Relaxed crystal structures

Pd3Tl2S2 (R-3m), relaxed in r2SCAN+rVV10:
{"group": "R-3m", "cell": {"a": 5.834, "c": 14.068}, "sites": [["Pd", "9d", 0.5, 0, 0.5], ["Tl", "3a", 0, 0, 0], ["Tl", "3b", 0, 0, 0.5], ["S", "6c", 0, 0, 0.282]]}

Rh3Pb2S2 (C2/m), relaxed in r2SCAN+rVV10:
{"group": "C2/m", "cell": {"a": 11.267, "b": 8.29, "c": 7.99, "beta": 132.92}, "sites": [["Rh", "4e", 0.25, 0.25, 0], ["Rh", "4g", 0, 0.26, 0], ["Rh", "4i", 0.2583, 0, 0.7634], ["Pb", "4i", 0.0041, 0, 0.2524], ["Pb", "4i", 0.4997, 0, 0.2681], ["S", "8j", 0.2278, 0.2701, 0.6948]]}

Rh3Tl2S2 (R-3m), relaxed in r2SCAN+rVV10:
{"group": "R-3m", "cell": {"a": 5.663, "c": 13.984}, "sites": [["Rh", "9d", 0.5, 0, 0.5], ["Tl", "3a", 0, 0, 0], ["Tl", "3b", 0, 0, 0.5], ["S", "6c", 0, 0, 0.2817]]}

Tc3Tl2S2 (C2/m), relaxed in r2SCAN+rVV10:
{"group": "C2/m", "cell": {"a": 9.867, "b": 5.576, "c": 10.345, "beta": 109.83}, "sites": [["Tc", "4i", 0.2501, 0, 0.2452], ["Tc", "8j", 0.0257, 0.2231, 0.7461], ["Tl", "2a", 0, 0, 0], ["Tl", "2d", 0, 0.5, 0.5], ["Tl", "4i", 0.2832, 0, 0.7499], ["S", "4i", 0.1491, 0, 0.4205], ["S", "4i", 0.3629, 0, 0.0772]]}
